Relaxed point defects in MgHg2CdTe4 (I-42m)

Each is one defect in a periodic cell, named by the atoms that it adds and removes. Nearby atoms may have rearranged, and its site needn't be the most stable one. Unless it was free, the lattice is the bulk crystal's, which may come from another functional.

Hg in place of one Te atom (Cd6Hg13Mg6Te23, charge -2), relaxed in r2SCAN+rVV10:
48
Lattice="3.2563 -9.7689 -6.4768 3.2563 9.7689 -6.4768 9.7689 -3.2563 6.4768" pbc="T T T"
Mg 6.499 0 -12.679
Hg 8.609 -0.414 -10.983
Hg 5.995 2.065 -10.932
Hg 6.579 -3.196 -9.479
Te 4.868 -4.906 -7.962
Te 8.269 -1.478 -8.045
Te 4.981 1.771 -7.978
Cd 6.847 -6.218 -6.476
Mg 9.902 -3.068 -6.49
Mg 3.282 -3.205 -6.377
Cd 6.52 0.006 -6.414
Mg 3.307 3.302 -6.425
Te 11.579 -1.558 -4.863
Te 8.4 -4.623 -4.768
Te 4.938 -1.648 -4.766
Te 8.21 1.692 -4.846
Te 4.891 4.963 -4.834
Te 14.591 -4.968 -4.745
Hg 5.7 -7.215 -4.139
Hg 9.882 0.024 -3.267
Hg 3.242 -0.028 -3.182
Hg 6.535 3.312 -3.228
Hg 9.641 -6.543 -3.007
Hg 6.49 -3.35 -2.99
Hg 13.128 -3.191 -3.034
Te 4.748 -5.12 -1.753
Te 7.888 -8.276 -1.738
Te 8.193 -1.556 -1.568
Te 11.438 -11.415 -1.481
Te 11.428 -4.885 -1.521
Te 1.605 -1.571 -1.49
Te 4.937 1.628 -1.529
Te 11.447 1.662 -1.536
Te 8.165 4.936 -1.547
Mg 6.529 -6.484 -0.093
Cd 9.792 -9.48 -0.05
Cd 3.45 -3.297 -0.041
Cd 9.767 -3.245 0.074
Mg 6.543 -0.035 0.075
Cd 9.713 3.208 0.078
Te 8.106 -4.92 1.605
Te 4.931 -1.601 1.642
Te 11.454 -1.58 1.634
Te 11.488 -8.057 1.677
Te 8.067 1.621 1.719
Hg 9.851 -6.449 3.259
Hg 6.573 -3.185 3.252
Hg 9.738 -0.06 3.278

Hg in place of one Te atom (Cd6Hg13Mg6Te23, charge -1, atomic moments summing to 0.6 μB), relaxed in r2SCAN+rVV10:
48
Lattice="3.2563 -9.7689 -6.4768 3.2563 9.7689 -6.4768 9.7689 -3.2563 6.4768" pbc="T T T"
Mg 6.478 -0.022 -12.735
Hg 8.669 -0.249 -10.869
Hg 6.154 2.082 -10.872
Hg 6.559 -3.241 -9.535
Te 8.236 -1.485 -8.115
Te 4.992 1.747 -8.051
Te 4.87 -4.904 -7.96
Cd 6.869 -6.197 -6.491
Mg 9.916 -3.042 -6.535
Mg 3.315 3.276 -6.462
Mg 3.281 -3.234 -6.358
Cd 6.511 0.003 -6.442
Te 11.547 -1.567 -4.85
Te 8.209 1.668 -4.867
Te 14.601 -4.963 -4.77
Te 8.419 -4.587 -4.791
Te 4.929 -1.644 -4.775
Te 4.882 4.918 -4.848
Hg 5.84 -7.069 -4.037
Hg 6.54 3.273 -3.255
Hg 3.256 -0.009 -3.186
Hg 9.827 -0.007 -3.248
Hg 9.651 -6.534 -3.038
Hg 6.498 -3.33 -3.017
Hg 13.094 -3.228 -3.05
Te 7.908 -8.258 -1.726
Te 4.774 -5.104 -1.736
Te 8.141 4.912 -1.559
Te 11.429 -11.392 -1.482
Te 11.423 -4.909 -1.505
Te 1.618 -1.568 -1.484
Te 8.159 -1.561 -1.527
Te 4.933 1.635 -1.53
Te 11.424 1.631 -1.539
Mg 6.542 -6.481 -0.068
Cd 9.761 -9.515 -0.03
Cd 3.393 -3.328 -0.044
Cd 9.783 -3.235 0.07
Mg 6.505 -0.014 0.093
Cd 9.711 3.204 0.072
Te 8.115 -4.894 1.627
Te 4.839 -1.594 1.644
Te 11.464 -1.579 1.63
Te 11.494 -8.134 1.702
Te 8.068 1.616 1.718
Hg 9.812 -6.484 3.296
Hg 6.536 -3.198 3.297
Hg 9.761 -0.043 3.278

Cd in place of one Te atom (Cd7Hg12Mg6Te23, charge -2), relaxed in r2SCAN+rVV10:
48
Lattice="3.2563 -9.7689 -6.4768 3.2563 9.7689 -6.4768 9.7689 -3.2563 6.4768" pbc="T T T"
Cd 7.429 0.384 -10.228
Hg 6.486 -3.255 -9.641
Te 5.074 1.737 -8.171
Te 8.149 -1.557 -8.087
Te 4.864 -4.875 -7.99
Mg 9.81 -3.163 -6.51
Mg 3.321 3.158 -6.532
Cd 6.605 6.407 -6.487
Cd 6.385 -0.064 -6.425
Cd 6.648 -6.364 -6.294
Mg 16.193 -3.279 -6.343
Te 14.513 -4.977 -4.876
Te 11.431 -1.635 -4.858
Te 8.164 1.61 -4.912
Te 4.806 4.859 -4.891
Te 8.279 -4.661 -4.754
Te 4.821 -1.706 -4.757
Hg 6.872 -8.678 -4.661
Hg 4.296 -6.522 -4.681
Hg 6.495 3.215 -3.308
Hg 9.76 -0.026 -3.232
Hg 13.027 3.239 -3.177
Hg 9.821 6.481 -3.169
Hg 13.112 -3.195 -3.1
Hg 3.235 -0.003 -3.136
Hg 9.602 -6.492 -2.974
Hg 6.421 -3.347 -2.957
Te 7.876 -8.243 -1.655
Te 4.682 -5.13 -1.733
Te 8.087 4.851 -1.567
Te 11.395 -11.377 -1.461
Te 11.434 -4.88 -1.519
Te 1.576 -1.593 -1.461
Te 8.091 -1.573 -1.5
Te 11.374 1.573 -1.516
Te 4.913 1.658 -1.545
Mg 6.456 -6.469 -0.069
Cd 9.683 -9.569 0.026
Mg 12.927 -6.57 0.134
Cd 9.756 -3.247 0.071
Mg 6.351 -0.118 0.147
Cd 9.586 3.101 0.072
Te 8.103 -4.946 1.591
Te 11.427 -1.591 1.637
Te 7.937 1.562 1.742
Te 11.38 -8.189 1.75
Te 4.799 -1.762 1.754
Hg 9.74 0.007 3.293

Cd in place of one Te atom (Cd7Hg12Mg6Te23, charge -1, atomic moments summing to 0.6 μB), loosely relaxed in r2SCAN+rVV10:
48
Lattice="3.2563 -9.7689 -6.4768 3.2563 9.7689 -6.4768 9.7689 -3.2563 6.4768" pbc="T T T"
Cd 7.243 0.348 -10.115
Hg 6.515 -3.374 -9.561
Te 8.122 -1.545 -8.097
Te 5.062 1.74 -8.147
Te 4.838 -4.96 -7.917
Mg 9.829 -3.146 -6.524
Mg 3.317 3.186 -6.514
Mg 16.141 -3.321 -6.371
Mg 3.207 -3.248 -6.379
Cd 6.382 -0.05 -6.386
Cd 6.594 -6.451 -6.226
Te 11.451 -1.621 -4.875
Te 8.168 1.624 -4.91
Te 4.842 4.865 -4.892
Te 14.557 -5 -4.788
Te 8.261 -4.664 -4.807
Te 4.828 -1.688 -4.734
Hg 4.056 -6.739 -4.578
Hg 6.84 -8.634 -4.505
Hg 9.771 -0.02 -3.259
Hg 6.497 3.211 -3.29
Hg 9.755 6.518 -3.217
Hg 13.079 -3.175 -3.086
Hg 3.24 0.034 -3.141
Hg 13.032 3.258 -3.147
Hg 9.615 -6.466 -3.034
Hg 6.462 -3.336 -2.988
Te 4.725 -5.143 -1.783
Te 7.943 -8.231 -1.641
Te 8.094 4.875 -1.584
Te 11.39 -11.405 -1.506
Te 11.424 -4.875 -1.532
Te 1.593 -1.577 -1.464
Te 8.131 -1.58 -1.529
Te 11.392 1.579 -1.536
Te 4.907 1.672 -1.535
Mg 6.469 -6.479 -0.076
Cd 3.353 -3.369 -0.063
Cd 9.751 -9.607 0.013
Cd 9.636 3.149 0.044
Cd 9.755 -3.256 0.077
Mg 6.428 -0.072 0.077
Te 8.098 -4.945 1.61
Te 11.429 -1.588 1.627
Te 11.444 -8.149 1.702
Te 4.787 -1.667 1.653
Te 7.98 1.602 1.713
Hg 9.731 -0.002 3.261

One interstitial Mg atom (Cd12Hg24Mg13Te48, charge +2), relaxed in r2SCAN+rVV10:
97
Lattice="-9.7689 -9.7689 -6.4768 9.7689 -9.7689 -6.4768 6.5126 -6.5126 12.9537" pbc="T T T"
Te 1.562 -17.875 -11.364
Hg -0.068 -16.253 -9.68
Te -4.847 -14.662 -8.088
Te 1.625 -14.66 -8.084
Mg 3.168 -16.278 -6.471
Mg 6.509 -16.278 -6.476
Cd -6.479 -13.044 -6.481
Cd -0.038 -13.046 -6.5
Cd 6.514 -12.931 -6.473
Te 4.854 -21.184 -4.872
Te 1.628 -17.911 -4.872
Te -1.668 -14.675 -4.885
Te 4.834 -14.65 -4.876
Te -4.822 -11.403 -4.889
Te 1.638 -11.388 -4.939
Te 8.184 -11.37 -4.869
Te -1.637 -8.173 -4.889
Te 4.85 -8.13 -4.908
Hg -6.764 -10.011 -3.482
Hg -3.266 -6.497 -3.355
Hg -0.064 -16.33 -3.266
Hg 0.025 -9.782 -3.263
Hg 6.51 -9.725 -3.312
Hg 3.22 -19.566 -3.23
Hg -3.255 -13.071 -3.187
Hg 9.785 -13.02 -3.229
Hg 3.28 -6.53 -3.189
Hg 6.496 -16.293 -3.127
Hg 3.014 -12.802 -2.979
Te 4.895 -24.426 -1.585
Te 4.871 -17.957 -1.59
Te 1.566 -14.703 -1.585
Te 8.127 -14.619 -1.598
Te -1.582 -11.427 -1.612
Te 4.952 -11.384 -1.602
Te -4.937 -8.134 -1.603
Te 1.613 -8.145 -1.602
Te 8.091 -8.132 -1.596
Te -1.587 -4.882 -1.595
Te 11.387 -11.421 -1.535
Cd 3.257 -22.773 -0.007
Mg 6.521 -19.519 0.003
Cd 3.257 -16.295 0.02
Cd 9.736 -16.277 0.016
Mg -0.029 -13.066 0.007
Mg 6.497 -13.045 0.002
Mg 13.029 -13.032 0.021
Cd -3.249 -9.851 -0.01
Cd 3.284 -9.751 -0.009
Cd 9.724 -9.751 0.02
Mg 0.078 -6.507 0
Mg 6.495 -6.514 -0.004
Te 1.622 -11.431 1.536
Te 4.905 -21.133 1.575
Te 1.587 -17.936 1.587
Te 8.108 -17.92 1.602
Te -1.617 -14.681 1.597
Te 4.905 -14.654 1.593
Te 11.396 -14.63 1.585
Te 8.105 -11.435 1.585
Te -1.58 -8.135 1.6
Te 4.921 -8.14 1.6
Te 1.621 -4.875 1.596
Hg 3.267 -19.519 3.209
Hg 9.744 -19.517 3.248
Hg -3.277 -13.075 3.19
Hg 3.26 -13.039 3.212
Hg 9.749 -13.036 3.236
Hg 3.286 -6.502 3.181
Hg 0.01 -16.302 3.26
Hg 6.512 -16.283 3.266
Hg 12.983 -16.219 3.28
Hg 6.525 -9.805 3.253
Hg 0.238 -10 3.477
Te -1.642 -17.879 4.942
Te 4.845 -17.884 4.885
Te 11.357 -17.875 4.88
Te 8.146 -14.666 4.893
Te 1.632 -14.65 4.874
Te -1.702 -11.406 4.878
Te 4.828 -11.371 4.878
Te 11.356 -11.393 4.882
Te 8.138 -8.182 4.905
Te 1.662 -8.092 4.892
Te 4.839 -4.879 4.899
Cd 6.473 -13.015 6.446
Mg 3.239 -16.254 6.459
Mg 9.771 -16.261 6.47
Mg 16.257 -16.256 6.48
Cd -0.015 -13.017 6.47
Mg 3.24 -9.756 6.471
Mg 9.757 -9.795 6.483
Cd 6.48 -6.532 6.477
Te 8.169 -11.441 8.065
Te 1.61 -11.346 8.061
Te 4.796 -8.129 8.089
Hg 6.745 -9.531 9.475

One Mg vacancy (Cd12Hg24Mg11Te48, charge -2), relaxed in r2SCAN+rVV10:
95
Lattice="-9.7689 -9.7689 -6.4768 9.7689 -9.7689 -6.4768 6.5126 -6.5126 12.9537" pbc="T T T"
Te 1.428 -18.114 -11.598
Hg 0.147 -16.405 -9.847
Te 1.644 -21.178 -8.13
Te -1.639 -17.887 -8.121
Te 1.644 -14.697 -8.108
Mg 3.23 -22.762 -6.509
Cd 0.006 -19.536 -6.534
Mg 3.27 -16.272 -6.494
Cd 0.008 -13.051 -6.502
Mg -3.277 -9.771 -6.478
Mg 3.286 -9.775 -6.474
Cd 6.597 -12.947 -6.396
Te 8.348 -11.2 -5.107
Te 4.87 -21.212 -4.874
Te 1.65 -17.888 -4.898
Te -1.656 -14.681 -4.893
Te 4.886 -14.657 -4.9
Te -4.902 -11.372 -4.896
Te 1.647 -11.393 -4.893
Te -1.657 -8.162 -4.878
Te 4.913 -8.188 -4.884
Hg 9.626 -12.914 -3.351
Hg -6.63 -9.626 -3.369
Hg 3.256 -19.549 -3.252
Hg -3.298 -13.015 -3.27
Hg 6.653 -9.918 -3.344
Hg 3.297 -6.548 -3.271
Hg -0.007 -16.292 -3.244
Hg 6.511 -16.278 -3.236
Hg 3.267 -13.038 -3.233
Hg -0.006 -9.783 -3.236
Hg -3.245 -6.478 -3.202
Te 4.893 -17.924 -1.584
Te 1.596 -14.632 -1.585
Te 8.133 -14.617 -1.606
Te -1.619 -11.436 -1.591
Te 4.925 -11.408 -1.615
Te -4.925 -8.139 -1.618
Te 1.605 -8.123 -1.596
Te -1.592 -4.868 -1.593
Te 4.884 -4.897 -1.59
Cd 3.18 -3.189 -0.095
Mg 6.512 -19.553 0.006
Cd 3.235 -16.288 0.023
Cd 9.779 -16.268 -0.003
Mg -0.034 -13.05 0.037
Mg 6.506 -13.029 -0.004
Cd -3.281 -9.777 -0.005
Cd 3.259 -9.783 -0.011
Mg -0.006 -6.496 -0.002
Mg 6.524 -6.534 -0.041
Te 4.917 -21.183 1.585
Te 1.582 -17.922 1.62
Te 8.132 -17.927 1.592
Te -1.621 -14.638 1.648
Te 4.894 -14.626 1.602
Te 11.439 -14.634 1.595
Te 1.606 -11.418 1.594
Te 8.124 -11.406 1.579
Te -1.614 -8.13 1.587
Te 4.9 -8.118 1.585
Te 1.589 -4.87 1.583
Hg 3.266 -19.581 3.204
Hg 6.516 -16.287 3.242
Hg 9.775 -13.022 3.226
Hg 6.506 -9.768 3.239
Hg 3.227 -6.48 3.209
Hg 9.815 -19.521 3.267
Hg 13.139 -16.127 3.337
Hg 3.216 -13.048 3.284
Hg -0.028 -9.792 3.269
Hg -0.132 -16.428 3.355
Hg -3.404 -13.139 3.357
Te 4.855 -17.9 4.879
Te 11.421 -17.871 4.884
Te 1.602 -14.693 4.891
Te 8.162 -14.668 4.894
Te -1.667 -11.409 4.888
Te 4.854 -11.373 4.893
Te 11.39 -11.392 4.892
Te 1.653 -8.164 4.88
Te 8.151 -8.156 4.897
Te 4.863 -4.874 4.893
Te 14.847 -14.854 5.101
Cd 13.097 -13.104 6.392
Cd 6.511 -13.016 6.496
Mg 9.775 -9.778 6.484
Mg 3.267 -9.747 6.516
Cd 6.496 -6.513 6.536
Cd -0.075 -13.094 6.565
Te 1.635 -11.395 8.059
Te 8.159 -11.37 8.091
Te 4.865 -8.168 8.127
Hg 6.672 -9.662 9.822
Te 7.932 -7.946 11.587

One Cd vacancy (Cd11Hg24Mg12Te48, charge -2), relaxed in r2SCAN+rVV10:
95
Lattice="-9.7689 -9.7689 -6.4768 9.7689 -9.7689 -6.4768 6.5126 -6.5126 12.9537" pbc="T T T"
Te 1.588 -17.945 -11.298
Hg -0.155 -16.405 -9.585
Te 1.631 -14.708 -8.071
Cd 0 -13.054 -6.47
Mg -3.277 -9.778 -6.461
Mg 3.193 -16.344 -6.406
Cd 6.529 -12.996 -6.427
Mg 9.752 -9.77 -6.432
Te 1.462 -18.089 -5.154
Te 4.832 -21.187 -4.899
Te -1.637 -14.717 -4.891
Te 4.854 -14.69 -4.893
Te -4.891 -11.371 -4.857
Te 1.656 -11.382 -4.891
Te -1.659 -8.156 -4.878
Te 4.894 -8.168 -4.882
Te 8.172 -11.38 -4.821
Hg 3.133 -19.398 -3.39
Hg 0.153 -16.427 -3.383
Hg -3.249 -13.071 -3.276
Hg 3.261 -6.522 -3.261
Hg 6.52 -16.255 -3.202
Hg 3.291 -13.019 -3.211
Hg 0.003 -9.779 -3.24
Hg -3.295 -6.533 -3.198
Hg 9.943 -12.924 -3.124
Hg -6.643 -9.932 -3.115
Hg 6.634 -9.61 -3.13
Te 4.879 -17.964 -1.631
Te 1.591 -14.667 -1.639
Te 8.133 -14.601 -1.597
Te -1.62 -11.43 -1.602
Te 4.943 -11.406 -1.603
Te -4.947 -8.142 -1.593
Te 1.61 -8.123 -1.587
Te -1.622 -4.9 -1.583
Te 4.905 -4.912 -1.6
Te 8.294 -8.306 -1.351
Te 11.226 -11.243 -1.349
Mg 12.96 -12.977 -0.082
Mg 6.564 -6.574 -0.08
Cd 3.225 -22.758 -0.039
Mg 6.488 -19.551 -0.009
Cd 3.264 -16.285 -0.034
Cd 9.759 -16.264 -0.006
Mg 0.004 -13.055 -0.028
Cd -3.281 -9.775 -0.007
Cd 3.288 -9.783 -0.004
Mg -0.003 -6.509 0.012
Cd 3.26 -3.268 0.013
Mg 6.571 -12.969 0.069
Te 8.308 -11.245 1.34
Te 4.916 -21.183 1.601
Te 1.607 -17.934 1.575
Te 8.115 -17.941 1.584
Te -1.62 -14.652 1.574
Te 4.909 -14.638 1.582
Te 11.393 -14.605 1.584
Te 1.606 -11.436 1.576
Te -1.621 -8.128 1.592
Te 4.943 -8.149 1.586
Te 1.601 -4.902 1.613
Hg 9.608 -12.913 3.115
Hg 6.643 -9.937 3.108
Hg 3.263 -19.554 3.214
Hg -0.01 -16.296 3.228
Hg 6.511 -16.288 3.243
Hg 12.996 -16.254 3.206
Hg -3.294 -13.025 3.202
Hg 3.257 -13.041 3.244
Hg -0.009 -9.789 3.234
Hg 3.292 -6.551 3.206
Hg 9.745 -19.563 3.265
Te 11.369 -11.372 4.814
Te 8.168 -8.179 4.818
Te 4.854 -17.897 4.893
Te 11.382 -17.896 4.882
Te 1.627 -14.676 4.892
Te 8.173 -14.659 4.865
Te 14.668 -14.683 4.887
Te -1.659 -11.403 4.882
Te 4.882 -11.369 4.853
Te 1.639 -8.167 4.877
Te 4.85 -4.869 4.883
Mg 9.771 -9.777 6.424
Cd 6.53 -6.553 6.423
Mg 9.779 -16.27 6.473
Cd -0.047 -13.061 6.523
Cd 6.501 -13.034 6.463
Mg 3.256 -9.785 6.46
Te 1.644 -11.384 8.063
Te 8.157 -11.376 8.055
Te 4.859 -8.162 8.057
Hg 6.502 -9.77 9.714
Te 8.111 -8.123 11.374

One Hg vacancy (Cd12Hg23Mg12Te48, charge -2), relaxed in r2SCAN+rVV10:
95
Lattice="-9.7689 -9.7689 -6.4768 9.7689 -9.7689 -6.4768 6.5126 -6.5126 12.9537" pbc="T T T"
Mg 0.079 -19.473 -12.865
Te 1.357 -17.699 -11.195
Te -1.429 -17.654 -8.23
Te 1.409 -14.913 -8.228
Te 1.643 -21.127 -8.073
Te -4.803 -14.654 -8.089
Mg 3.178 -16.199 -6.56
Cd 0.096 -13.114 -6.569
Cd -6.48 -13.043 -6.498
Cd 6.518 -12.992 -6.457
Mg -3.254 -9.795 -6.484
Mg 3.272 -9.753 -6.466
Te 4.861 -21.191 -4.875
Te 1.635 -17.894 -4.932
Te -1.66 -14.67 -4.925
Te 4.845 -14.679 -4.909
Te 1.641 -11.396 -4.912
Te -4.906 -11.347 -4.872
Te 8.133 -11.316 -4.865
Te -1.674 -8.153 -4.875
Te 4.923 -8.171 -4.891
Hg -6.693 -9.645 -3.434
Hg 3.219 -19.514 -3.251
Hg -0.002 -16.282 -3.296
Hg -3.265 -13.03 -3.282
Hg 0.001 -9.781 -3.257
Hg 6.482 -16.281 -3.229
Hg 3.275 -13.01 -3.24
Hg 9.762 -12.947 -3.237
Hg -3.355 -6.511 -3.24
Hg 3.349 -6.522 -3.24
Hg 6.64 -9.603 -3.062
Te 1.618 -21.149 -1.564
Te 4.891 -17.949 -1.57
Te 1.604 -14.636 -1.602
Te 8.114 -14.622 -1.6
Te -1.625 -11.418 -1.592
Te 4.932 -11.389 -1.61
Te -4.988 -8.143 -1.618
Te 1.617 -8.117 -1.61
Te -1.641 -4.912 -1.596
Cd 9.655 -9.683 -0.099
Mg 6.578 -6.595 -0.084
Cd 3.234 -16.29 0.007
Cd 9.72 -16.302 0.018
Mg -0.01 -13.033 0.001
Mg 6.494 -13.025 0.005
Mg 12.993 -13.003 -0.012
Cd 3.255 -9.782 -0.011
Cd -3.298 -9.748 -0.025
Mg -0.004 -6.512 -0.01
Cd 3.337 -22.682 0.096
Mg 6.419 -19.607 0.082
Te 1.637 -17.969 1.614
Te 8.123 -17.997 1.615
Te 4.903 -14.656 1.602
Te -1.608 -14.644 1.612
Te 11.401 -14.64 1.588
Te 1.6 -11.418 1.598
Te 8.129 -11.404 1.567
Te -1.624 -8.123 1.59
Te 4.915 -8.122 1.566
Te 1.592 -4.881 1.585
Te 5.135 -21.371 1.753
Hg 3.424 -19.672 3.066
Hg 0.02 -16.317 3.246
Hg 3.238 -13.058 3.243
Hg 9.766 -13.009 3.249
Hg 6.507 -9.783 3.224
Hg 3.249 -6.513 3.213
Hg 6.497 -16.372 3.251
Hg 13.015 -16.279 3.281
Hg -3.27 -13.033 3.298
Hg -0.047 -9.796 3.266
Hg 9.631 -19.709 3.425
Te -1.652 -17.883 4.915
Te 4.84 -17.949 4.894
Te 11.336 -17.925 4.873
Te 1.622 -14.676 4.916
Te 8.14 -14.682 4.873
Te 14.658 -14.684 4.936
Te -1.655 -11.39 4.937
Te 4.854 -11.385 4.887
Te 1.633 -8.159 4.88
Te 8.161 -8.16 4.873
Te 4.855 -4.861 4.885
Cd 6.512 -13.032 6.49
Mg 3.225 -9.789 6.494
Mg 9.764 -9.764 6.484
Cd 6.509 -6.516 6.479
Cd -0.095 -13.143 6.577
Te 1.574 -11.373 8.066
Te 8.17 -11.388 8.088
Te 4.852 -8.169 8.073
Hg 6.516 -9.773 9.735
